Relaxed structures: P4/nmm LiOH(001) on F-43m BeS(100)

2 cells of LiOH(001) on 2 of BeS(100), with [1-10] along [001]; the film is strained by −1.8% and −1.8% in the plane and +1.7% along its normal. The learned potential PET-MAD placed the film on the substrate, for up to three pairs of terminations. DFT then relaxed up to 6 Å on each side of the interface, with the rest of the substrate held and the rest of the film rigid, and the same atoms of each slab alone.

The interface (16 Be, 20 H, 20 Li, 20 O and 16 S atoms), relaxed in r2SCAN+rVV10:
92
Lattice="3.4399 3.4399 0 -3.4399 3.4399 0 0 0 51.84" pbc="T T F"
Be 0 0.002 6.743
S -0.003 1.859 6.907
S 0 5.022 6.909
Be 1.719 1.719 8.159
Be 1.721 5.157 8.161
S -1.726 3.438 9.384
S 1.725 3.439 9.385
Be 0 0 10.602
Be 0 3.44 10.594
S 0 1.72 11.797
S 0 5.16 11.797
Be -1.72 1.72 13.014
Be 1.72 1.72 13.014
S -1.72 3.44 14.23
S 1.72 3.44 14.23
Be 0 0 15.446
Be 0 3.44 15.446
S 0 1.72 16.662
S 0 5.16 16.662
Be -1.72 1.72 17.878
Be 1.72 1.72 17.878
S -1.72 3.44 19.095
S 1.72 3.44 19.095
Be 0 0.001 20.308
Be 0 3.441 20.303
S -0.001 1.726 21.513
S -0.001 5.155 21.513
Be -1.721 1.721 22.726
Be 1.719 1.721 22.723
S -1.785 3.438 23.954
S 1.782 3.445 23.955
Be -0.002 3.442 24.938
H 0.372 1.487 25.151
H -0.379 5.396 25.152
O 0.09 2.046 25.915
O -0.095 4.838 25.916
Li -1.722 1.722 26.427
Li 3.437 3.441 26.482
Li 1.717 1.722 26.904
Li -0.003 3.442 27.269
O -1.853 3.39 27.622
O 1.847 3.494 27.622
H -2.12 3.162 28.517
H 2.113 3.719 28.517
H 0.11 1.718 29.106
H -0.124 5.159 29.106
O -0.006 1.719 30.059
O -0.006 5.159 30.059
Li 1.714 1.718 30.927
Li -0.006 3.439 30.928
Li 3.434 3.439 30.928
Li 1.714 5.158 30.927
O -1.726 3.438 31.797
O 1.714 3.438 31.797
H -1.726 3.439 32.761
H 1.714 3.439 32.761
H -0.006 1.719 33.251
H -0.006 5.159 33.251
O -0.006 1.719 34.215
O -0.006 5.159 34.215
Li 1.714 1.718 35.083
Li -0.006 3.439 35.084
Li 3.434 3.439 35.084
Li 1.714 5.158 35.083
O -1.726 3.438 35.953
O 1.714 3.438 35.953
H -1.726 3.439 36.917
H 1.714 3.439 36.917
H -0.006 1.719 37.407
H -0.006 5.159 37.407
O -0.006 1.719 38.37
O -0.006 5.159 38.37
Li 1.714 1.718 39.239
Li -0.006 3.439 39.24
Li 3.434 3.439 39.24
Li 1.714 5.158 39.239
O -1.726 3.438 40.109
O 1.714 3.438 40.109
H -1.731 3.433 41.068
H 1.709 3.433 41.068
H -0.033 1.724 41.562
H -0.033 5.164 41.562
O -0.021 1.732 42.522
O -0.021 5.171 42.522
Li 1.697 1.73 43.391
Li -0.021 3.452 43.393
Li 3.418 3.452 43.393
Li 1.697 5.17 43.391
O 1.699 3.45 44.258
O -1.741 3.45 44.258
H -1.742 3.445 45.213
H 1.698 3.445 45.213

The strained slab of P4/nmm LiOH(001) alone (20 H, 20 Li and 20 O atoms), relaxed in r2SCAN+rVV10:
60
Lattice="3.4399 3.4399 0 -3.4399 3.4399 0 0 0 33.6" pbc="T T F"
H -0.012 1.708 6.67
H -0.012 5.148 6.67
O -0.01 1.712 7.626
O -0.01 5.151 7.626
Li 1.709 1.713 8.49
Li -0.011 3.433 8.492
Li 3.429 3.433 8.492
Li 1.709 5.153 8.49
O -1.73 3.433 9.361
O 1.71 3.433 9.361
H -1.741 3.427 10.32
H 1.699 3.427 10.32
H -0.014 1.707 10.817
H -0.014 5.147 10.817
O -0.009 1.71 11.776
O -0.009 5.15 11.776
Li -0.009 3.43 12.645
Li 3.431 3.43 12.645
Li -1.729 5.149 12.644
Li 1.711 5.149 12.644
O -1.729 3.429 13.514
O 1.711 3.429 13.514
H -1.729 3.43 14.478
H 1.711 3.43 14.478
H -0.009 1.71 14.968
H -0.009 5.15 14.968
O -0.009 1.71 15.932
O -0.009 5.15 15.932
Li -0.009 3.43 16.801
Li 3.431 3.43 16.801
Li -1.729 5.149 16.8
Li 1.711 5.149 16.8
O -1.729 3.429 17.67
O 1.711 3.429 17.67
H -1.729 3.43 18.634
H 1.711 3.43 18.634
H -0.009 1.71 19.124
H -0.009 5.15 19.124
O -0.009 1.71 20.087
O -0.009 5.15 20.087
Li -0.009 3.43 20.957
Li 3.431 3.43 20.957
Li -1.729 5.149 20.956
Li 1.711 5.149 20.956
O -1.729 3.429 21.826
O 1.711 3.429 21.826
H -1.734 3.424 22.785
H 1.705 3.424 22.785
H -0.036 1.715 23.28
H -0.036 5.154 23.28
O -0.024 1.723 24.239
O -0.024 5.162 24.239
Li 1.694 1.721 25.108
Li -0.025 3.443 25.11
Li 3.415 3.443 25.11
Li 1.694 5.161 25.108
O -1.744 3.441 25.975
O 1.696 3.441 25.975
H -1.746 3.436 26.93
H 1.694 3.436 26.93

The interface (16 Be, 20 H, 20 Li, 20 O and 16 S atoms), relaxed in r2SCAN+rVV10:
92
Lattice="3.4399 3.4399 0 -3.4399 3.4399 0 0 0 56" pbc="T T F"
S -0.003 5.164 7.156
Be -1.294 5.158 8.58
Be 1.286 5.158 8.581
S -1.725 3.438 9.674
S 1.719 3.438 9.672
Be -0.003 0.022 10.899
Be -0.002 3.416 10.895
S 0 1.721 12.115
S 0 5.157 12.092
Be -1.72 1.72 13.312
Be 1.72 1.72 13.312
S -1.72 3.44 14.528
S 1.72 3.44 14.528
Be 0 0 15.744
Be 0 3.44 15.744
S 0 1.72 16.96
S 0 5.16 16.96
Be -1.72 1.72 18.177
Be 1.72 1.72 18.177
S -1.72 3.44 19.393
S 1.72 3.44 19.393
Be 0 0 20.609
Be 0 3.44 20.609
S 0 1.72 21.831
S 0 5.16 21.814
Be -1.696 5.161 23.035
Be 1.697 5.161 23.035
S -1.72 3.441 24.265
S 1.721 3.441 24.265
Be 0.001 0.424 25.381
Be 0.001 3.019 25.381
S -0.001 1.722 26.796
H 1.714 3.433 28.586
H -1.736 3.458 28.586
O -1.732 3.446 29.543
O 1.71 3.441 29.543
Li 1.708 1.724 30.413
Li -0.011 3.443 30.404
Li 3.429 3.445 30.411
Li 1.71 5.164 30.397
O -0.013 1.726 31.281
O -0.008 5.163 31.279
H -0.032 1.728 32.241
H 0.002 5.152 32.239
H -1.751 3.428 32.797
H 1.697 3.408 32.797
O -1.743 3.421 33.758
O 1.697 3.42 33.758
Li 1.697 1.701 34.627
Li -0.023 3.419 34.626
Li 3.417 3.419 34.626
Li 1.697 5.141 34.627
O -0.023 1.7 35.496
O -0.023 5.139 35.496
H -0.023 1.7 36.459
H -0.023 5.14 36.459
H -1.743 3.421 36.95
H 1.697 3.421 36.95
O -1.743 3.421 37.913
O 1.697 3.42 37.913
Li 1.697 1.701 38.783
Li -0.023 3.419 38.782
Li 3.417 3.419 38.782
Li 1.697 5.141 38.783
O -0.023 1.7 39.651
O -0.023 5.139 39.651
H -0.023 1.7 40.615
H -0.023 5.14 40.615
H -1.743 3.421 41.105
H 1.697 3.421 41.105
O -1.743 3.421 42.069
O 1.697 3.42 42.069
Li 1.697 1.701 42.938
Li -0.023 3.419 42.937
Li 3.417 3.419 42.937
Li 1.697 5.141 42.938
O -0.023 1.7 43.807
O -0.023 5.139 43.807
H -0.029 1.695 44.767
H -0.029 5.135 44.767
H -1.77 3.425 45.261
H 1.67 3.425 45.261
O -1.758 3.433 46.221
O 1.682 3.433 46.221
Li 1.681 1.714 47.092
Li -0.04 3.432 47.09
Li 3.4 3.432 47.09
Li 1.681 5.154 47.092
O -0.038 1.712 47.956
O -0.038 5.152 47.956
H -0.04 1.706 48.912
H -0.04 5.146 48.912
